Relaxed structures: I-42m Cu2ZnGeS4(110) on P-4m2 HgCdTe2(112) [zincblende (110)]

3 cells of Cu2ZnGeS4(110) on 2 of HgCdTe2(112), with [1-11] along [1-10]; the film is strained by +1.4% and +0.7% in the plane and −0.7% along its normal. The learned potential PET-MAD placed the film on the substrate, for up to three pairs of terminations. DFT then relaxed up to 6 Å on each side of the interface, with the rest of the substrate held and the rest of the film rigid, and the same atoms of each slab alone.

The strained slab of I-42m Cu2ZnGeS4(110) alone (36 Cu, 18 Ge, 72 S and 18 Zn atoms), relaxed in r2SCAN+rVV10:
144
Lattice="6.518 0 0 0 18.4883 0 0 0 35.84" pbc="T T F"
S 0.87 4.38 6.663
S 5.214 10.543 6.664
S 3.043 16.706 6.664
Cu 1.321 2.469 7.417
Cu 5.665 8.632 7.418
Cu 3.494 14.795 7.418
S 4.242 4.321 8.489
Ge 6.437 4.854 8.537
S 2.069 10.483 8.489
Ge 4.264 11.017 8.538
S 6.415 16.647 8.489
Ge 2.092 17.18 8.538
S 2.099 1.011 8.726
S 6.444 7.173 8.727
S 4.272 13.336 8.727
Zn 4.05 2.169 9.116
Zn 1.876 8.331 9.116
Zn 6.222 14.495 9.116
S 1.001 4.204 10.448
Cu 3.19 4.894 10.42
S 5.346 10.367 10.448
Cu 1.017 11.057 10.42
S 3.174 16.529 10.448
Cu 5.363 17.219 10.42
Cu 0.998 1.929 10.522
Cu 5.343 8.092 10.522
Cu 3.171 14.255 10.522
S 5.389 1.07 10.611
S 3.216 7.233 10.611
S 1.044 13.396 10.611
S 4.203 4.147 12.349
S 2.031 10.31 12.349
S 6.376 16.473 12.349
S 2.118 1.169 12.38
Ge 4.263 1.88 12.404
Zn 6.429 4.962 12.36
S 6.463 7.332 12.38
Ge 2.09 8.043 12.404
Zn 4.256 11.125 12.36
S 4.29 13.494 12.38
Ge 6.436 14.206 12.404
Zn 2.083 17.288 12.36
S 5.38 1.089 14.175
Cu 1 1.885 14.226
Cu 3.176 4.966 14.229
S 3.208 7.252 14.175
Cu 5.346 8.048 14.226
Cu 1.003 11.129 14.229
S 1.035 13.415 14.175
Cu 3.173 14.211 14.226
Cu 5.348 17.292 14.229
S 1.036 4.172 14.282
S 5.382 10.334 14.282
S 3.209 16.497 14.282
S 2.044 1.049 16.075
Zn 4.256 1.874 16.077
S 4.289 4.234 16.075
Ge 6.439 4.948 16.077
S 6.389 7.211 16.075
Zn 2.084 8.037 16.077
S 2.117 10.397 16.075
Ge 4.266 11.111 16.077
S 4.217 13.374 16.075
Zn 6.429 14.2 16.077
S 6.462 16.56 16.075
Ge 2.093 17.274 16.077
Cu 1.003 1.885 17.925
S 1.035 4.171 17.872
Cu 3.173 4.966 17.923
Cu 5.348 8.048 17.925
S 5.38 10.334 17.872
Cu 1 11.129 17.923
Cu 3.176 14.211 17.925
S 3.208 16.496 17.872
Cu 5.346 17.292 17.923
S 5.382 1.09 17.979
S 3.209 7.253 17.979
S 1.036 13.416 17.979
S 2.117 1.153 19.772
Ge 4.266 1.867 19.774
S 4.217 4.13 19.772
Zn 6.429 4.955 19.774
S 6.462 7.316 19.772
Ge 2.093 8.03 19.774
S 2.044 10.293 19.772
Zn 4.256 11.118 19.774
S 4.289 13.478 19.772
Ge 6.439 14.192 19.774
S 6.389 16.456 19.772
Zn 2.084 17.281 19.774
S 5.38 1.089 21.569
Cu 1 1.885 21.62
Cu 3.176 4.966 21.622
S 3.208 7.252 21.569
Cu 5.346 8.048 21.62
Cu 1.003 11.129 21.622
S 1.035 13.415 21.569
Cu 3.173 14.211 21.62
Cu 5.348 17.292 21.622
S 1.036 4.172 21.675
S 5.382 10.334 21.675
S 3.209 16.497 21.675
S 2.044 1.049 23.469
Zn 4.256 1.874 23.471
S 4.289 4.234 23.469
Ge 6.439 4.948 23.47
S 6.389 7.211 23.469
Zn 2.084 8.037 23.471
S 2.117 10.397 23.469
Ge 4.266 11.111 23.47
S 4.217 13.374 23.469
Zn 6.429 14.2 23.471
S 6.462 16.56 23.469
Ge 2.093 17.274 23.47
S 1.042 4.133 25.242
S 5.388 10.296 25.242
S 3.215 16.459 25.242
Cu 3.153 5.012 25.303
Cu 0.98 11.174 25.303
Cu 5.326 17.337 25.303
S 5.355 1.119 25.39
Cu 1.035 1.785 25.402
S 3.182 7.282 25.39
Cu 5.38 7.947 25.402
S 1.009 13.444 25.39
Cu 3.207 14.11 25.402
Zn 6.227 5.243 26.733
Zn 4.054 11.406 26.733
Zn 1.881 17.569 26.733
S 4.269 4.087 27.107
S 2.096 10.25 27.107
S 6.442 16.412 27.107
S 2.073 1.236 27.346
Ge 4.267 1.766 27.3
S 6.418 7.399 27.346
Ge 2.094 7.929 27.3
S 4.246 13.562 27.346
Ge 6.439 14.092 27.3
Cu 3.479 5.533 28.428
Cu 1.307 11.696 28.428
Cu 5.652 17.859 28.428
S 5.212 1.284 29.177
S 3.039 7.446 29.177
S 0.867 13.609 29.177
